Relaxed structures from a DFT study of RuO3 adsorbed on Ru(0001)

They can include metastable forms and reference structures, such as a clean host or a free molecule. Learned potentials proposed many of the starting structures, and made any amorphous part.

A slab (O3Ru65), relaxed in rev-vdW-DF2 with the first 32 atoms held:
68
Lattice="10.8425 0 0 -5.4212 9.3898 0 0 0 22.5" pbc="T T F"
Ru 0 1.565 6
Ru 2.711 1.565 6
Ru 5.421 1.565 6
Ru 8.132 1.565 6
Ru -1.355 3.912 6
Ru 1.355 3.912 6
Ru 4.066 3.912 6
Ru 6.777 3.912 6
Ru -2.711 6.26 6
Ru 0 6.26 6
Ru 2.711 6.26 6
Ru 5.421 6.26 6
Ru -4.066 8.607 6
Ru -1.355 8.607 6
Ru 1.355 8.607 6
Ru 4.066 8.607 6
Ru 1.355 0.783 8.138
Ru 4.066 0.783 8.138
Ru 6.777 0.783 8.138
Ru 9.487 0.783 8.138
Ru 0 3.13 8.138
Ru 2.711 3.13 8.138
Ru 5.421 3.13 8.138
Ru 8.132 3.13 8.138
Ru -1.355 5.477 8.138
Ru 1.355 5.477 8.138
Ru 4.066 5.477 8.138
Ru 6.777 5.477 8.138
Ru -2.711 7.825 8.138
Ru 0 7.825 8.138
Ru 2.711 7.825 8.138
Ru 5.421 7.825 8.138
Ru 0.009 1.563 10.277
Ru 2.716 1.561 10.256
Ru 5.426 1.563 10.277
Ru 8.137 1.558 10.268
Ru -1.348 3.922 10.28
Ru 1.361 3.909 10.257
Ru 4.072 3.91 10.256
Ru 6.78 3.923 10.276
Ru -0.005 6.249 10.28
Ru 5.437 6.25 10.277
Ru -2.705 6.257 10.261
Ru 2.717 6.253 10.277
Ru -4.049 8.599 10.277
Ru -1.363 8.599 10.276
Ru 1.364 8.606 10.268
Ru 4.07 8.605 10.269
Ru 1.348 0.805 12.322
Ru 4.082 0.808 12.324
Ru 6.776 0.783 12.323
Ru 9.496 0.787 12.322
Ru 0.014 3.103 12.323
Ru 2.715 3.128 12.328
Ru 5.407 3.104 12.324
Ru 8.131 3.065 12.322
Ru 1.386 5.479 12.323
Ru 4.043 5.472 12.322
Ru 2.712 7.815 12.322
Ru 0.056 7.859 12.322
Ru 5.372 7.853 12.321
Ru -1.235 5.408 12.421
Ru 6.662 5.406 12.427
Ru -2.706 7.96 12.427
O -1.13 5.347 14.424
O 6.571 5.349 14.43
Ru -2.701 6.254 14.361
O -2.703 8.068 14.43

A slab (O3Ru65), relaxed in rev-vdW-DF2 with the first 32 atoms held:
68
Lattice="10.8425 0 0 -5.4212 9.3898 0 0 0 22.5" pbc="T T F"
Ru 0 1.565 6
Ru 2.711 1.565 6
Ru 5.421 1.565 6
Ru 8.132 1.565 6
Ru -1.355 3.912 6
Ru 1.355 3.912 6
Ru 4.066 3.912 6
Ru 6.777 3.912 6
Ru -2.711 6.26 6
Ru 0 6.26 6
Ru 2.711 6.26 6
Ru 5.421 6.26 6
Ru -4.066 8.607 6
Ru -1.355 8.607 6
Ru 1.355 8.607 6
Ru 4.066 8.607 6
Ru 1.355 0.783 8.138
Ru 4.066 0.783 8.138
Ru 6.777 0.783 8.138
Ru 9.487 0.783 8.138
Ru 0 3.13 8.138
Ru 2.711 3.13 8.138
Ru 5.421 3.13 8.138
Ru 8.132 3.13 8.138
Ru -1.355 5.477 8.138
Ru 1.355 5.477 8.138
Ru 4.066 5.477 8.138
Ru 6.777 5.477 8.138
Ru -2.711 7.825 8.138
Ru 0 7.825 8.138
Ru 2.711 7.825 8.138
Ru 5.421 7.825 8.138
Ru 0.008 1.554 10.238
Ru 2.707 1.563 10.269
Ru 5.427 1.564 10.258
Ru 8.141 1.564 10.28
Ru -1.345 3.909 10.277
Ru 1.36 3.923 10.256
Ru 4.066 3.905 10.271
Ru 6.777 3.914 10.265
Ru -2.692 6.245 10.285
Ru -0.014 6.254 10.285
Ru 2.718 6.263 10.275
Ru 5.426 6.259 10.271
Ru -4.06 8.605 10.281
Ru -1.353 8.603 10.259
Ru 1.36 8.606 10.284
Ru 4.062 8.606 10.263
Ru 6.758 0.75 12.329
Ru 1.378 0.76 12.329
Ru 4.071 0.78 12.322
Ru 2.71 3.137 12.32
Ru 5.372 3.139 12.32
Ru 1.392 5.489 12.325
Ru 4.059 5.468 12.325
Ru 6.723 5.521 12.325
Ru -2.704 7.835 12.326
Ru 0.006 7.848 12.331
Ru 2.722 7.85 12.325
Ru 5.423 7.819 12.32
Ru 9.507 0.812 12.403
Ru 0.117 3.066 12.396
Ru 7.967 3.065 12.389
Ru -1.345 5.602 12.473
O -0.497 1.937 13.962
O 7.813 2.951 14.344
Ru -1.37 3.778 14.276
O -1.108 5.562 14.478

A slab (O3Ru65), relaxed in rev-vdW-DF2 with the first 32 atoms held:
68
Lattice="10.8425 0 0 -5.4212 9.3898 0 0 0 22.5" pbc="T T F"
Ru 0 1.565 6
Ru 2.711 1.565 6
Ru 5.421 1.565 6
Ru 8.132 1.565 6
Ru -1.355 3.912 6
Ru 1.355 3.912 6
Ru 4.066 3.912 6
Ru 6.777 3.912 6
Ru -2.711 6.26 6
Ru 0 6.26 6
Ru 2.711 6.26 6
Ru 5.421 6.26 6
Ru -4.066 8.607 6
Ru -1.355 8.607 6
Ru 1.355 8.607 6
Ru 4.066 8.607 6
Ru 1.355 0.783 8.138
Ru 4.066 0.783 8.138
Ru 6.777 0.783 8.138
Ru 9.487 0.783 8.138
Ru 0 3.13 8.138
Ru 2.711 3.13 8.138
Ru 5.421 3.13 8.138
Ru 8.132 3.13 8.138
Ru -1.355 5.477 8.138
Ru 1.355 5.477 8.138
Ru 4.066 5.477 8.138
Ru 6.777 5.477 8.138
Ru -2.711 7.825 8.138
Ru 0 7.825 8.138
Ru 2.711 7.825 8.138
Ru 5.421 7.825 8.138
Ru 0.007 1.561 10.267
Ru 2.719 1.569 10.265
Ru 5.427 1.561 10.258
Ru 8.136 1.567 10.266
Ru -1.354 3.908 10.266
Ru 1.367 3.907 10.267
Ru 4.08 3.913 10.279
Ru 6.772 3.915 10.277
Ru 5.428 6.248 10.279
Ru -2.704 6.257 10.258
Ru 0.006 6.252 10.276
Ru 2.717 6.256 10.256
Ru -4.065 8.598 10.265
Ru -1.355 8.607 10.274
Ru 1.365 8.607 10.276
Ru 4.077 8.6 10.267
Ru 1.358 0.781 12.326
Ru 4.056 0.76 12.319
Ru 6.79 0.762 12.317
Ru 9.491 0.783 12.328
Ru 0.002 3.127 12.328
Ru 2.664 3.098 12.327
Ru 8.18 3.102 12.321
Ru -1.331 5.476 12.317
Ru 1.336 5.474 12.318
Ru -2.696 7.845 12.319
Ru 0.001 7.824 12.323
Ru 2.704 7.843 12.318
Ru 5.426 7.882 12.327
Ru 5.423 3.014 12.432
Ru 3.97 5.533 12.429
Ru 6.878 5.534 12.432
O 5.416 2.877 14.435
Ru 5.421 4.695 14.417
O 3.848 5.604 14.434
O 6.994 5.608 14.435

A slab (O3Ru65), relaxed in rev-vdW-DF2 with the first 32 atoms held:
68
Lattice="10.8425 0 0 -5.4212 9.3898 0 0 0 22.5" pbc="T T F"
Ru 0 1.565 6
Ru 2.711 1.565 6
Ru 5.421 1.565 6
Ru 8.132 1.565 6
Ru -1.355 3.912 6
Ru 1.355 3.912 6
Ru 4.066 3.912 6
Ru 6.777 3.912 6
Ru -2.711 6.26 6
Ru 0 6.26 6
Ru 2.711 6.26 6
Ru 5.421 6.26 6
Ru -4.066 8.607 6
Ru -1.355 8.607 6
Ru 1.355 8.607 6
Ru 4.066 8.607 6
Ru 1.355 0.783 8.138
Ru 4.066 0.783 8.138
Ru 6.777 0.783 8.138
Ru 9.487 0.783 8.138
Ru 0 3.13 8.138
Ru 2.711 3.13 8.138
Ru 5.421 3.13 8.138
Ru 8.132 3.13 8.138
Ru -1.355 5.477 8.138
Ru 1.355 5.477 8.138
Ru 4.066 5.477 8.138
Ru 6.777 5.477 8.138
Ru -2.711 7.825 8.138
Ru 0 7.825 8.138
Ru 2.711 7.825 8.138
Ru 5.421 7.825 8.138
Ru 5.424 1.543 10.248
Ru 2.699 6.26 10.25
Ru 0.007 1.562 10.267
Ru 2.717 1.57 10.279
Ru 8.137 1.572 10.281
Ru -1.357 3.9 10.286
Ru 1.37 3.907 10.279
Ru 4.066 3.906 10.285
Ru 6.795 3.914 10.253
Ru -2.71 6.254 10.27
Ru 0.011 6.253 10.273
Ru 5.438 6.264 10.253
Ru -4.071 8.604 10.282
Ru -1.354 8.607 10.27
Ru 1.359 8.601 10.263
Ru 4.083 8.6 10.281
Ru 6.775 0.739 12.315
Ru 1.344 0.776 12.327
Ru 4.067 0.773 12.326
Ru 9.49 0.792 12.328
Ru -0.015 3.122 12.329
Ru -1.338 5.499 12.323
Ru 1.353 5.476 12.329
Ru -2.686 7.82 12.322
Ru -0.006 7.821 12.327
Ru 2.686 7.841 12.314
Ru 5.39 3.042 12.376
Ru 2.751 3.145 12.374
Ru 8.193 3.099 12.392
Ru 3.993 5.502 12.386
Ru 6.809 5.52 12.418
Ru 5.436 7.868 12.379
O 6.689 3.866 13.71
O 5.321 6.136 13.79
Ru 4.724 4.27 14.475
O 3.795 3.719 15.745

A slab (O3Ru65), relaxed in rev-vdW-DF2 with the first 32 atoms held:
68
Lattice="10.8425 0 0 -5.4212 9.3898 0 0 0 22.5" pbc="T T F"
Ru 0 1.565 6
Ru 2.711 1.565 6
Ru 5.421 1.565 6
Ru 8.132 1.565 6
Ru -1.355 3.912 6
Ru 1.355 3.912 6
Ru 4.066 3.912 6
Ru 6.777 3.912 6
Ru -2.711 6.26 6
Ru 0 6.26 6
Ru 2.711 6.26 6
Ru 5.421 6.26 6
Ru -4.066 8.607 6
Ru -1.355 8.607 6
Ru 1.355 8.607 6
Ru 4.066 8.607 6
Ru 1.355 0.783 8.138
Ru 4.066 0.783 8.138
Ru 6.777 0.783 8.138
Ru 9.487 0.783 8.138
Ru 0 3.13 8.138
Ru 2.711 3.13 8.138
Ru 5.421 3.13 8.138
Ru 8.132 3.13 8.138
Ru -1.355 5.477 8.138
Ru 1.355 5.477 8.138
Ru 4.066 5.477 8.138
Ru 6.777 5.477 8.138
Ru -2.711 7.825 8.138
Ru 0 7.825 8.138
Ru 2.711 7.825 8.138
Ru 5.421 7.825 8.138
Ru 6.774 3.909 10.237
Ru 0.012 1.578 10.288
Ru 2.718 1.563 10.26
Ru 5.432 1.571 10.267
Ru 8.146 1.557 10.253
Ru -1.353 3.907 10.276
Ru 1.344 3.904 10.29
Ru 4.074 3.909 10.281
Ru -2.703 6.253 10.28
Ru 0.012 6.258 10.265
Ru 2.722 6.257 10.271
Ru 5.434 6.26 10.263
Ru -4.056 8.606 10.283
Ru -1.347 8.602 10.26
Ru 1.36 8.611 10.269
Ru 4.076 8.598 10.273
Ru 9.478 0.744 12.324
Ru 1.37 0.766 12.33
Ru 4.069 0.778 12.322
Ru 6.786 0.782 12.322
Ru 2.723 3.125 12.325
Ru 5.395 3.111 12.334
Ru 1.427 5.509 12.327
Ru 4.063 5.479 12.322
Ru 2.714 7.832 12.324
Ru 5.442 7.805 12.322
Ru -2.722 7.855 12.329
Ru 0.04 7.864 12.32
Ru 8.023 3.056 12.397
Ru 6.795 5.448 12.404
Ru -1.319 5.652 12.389
Ru 0.1 3.064 12.461
O 7.346 4.158 13.956
Ru -1.457 3.988 14.273
O -1.359 5.84 14.342
O -0.03 2.884 14.472
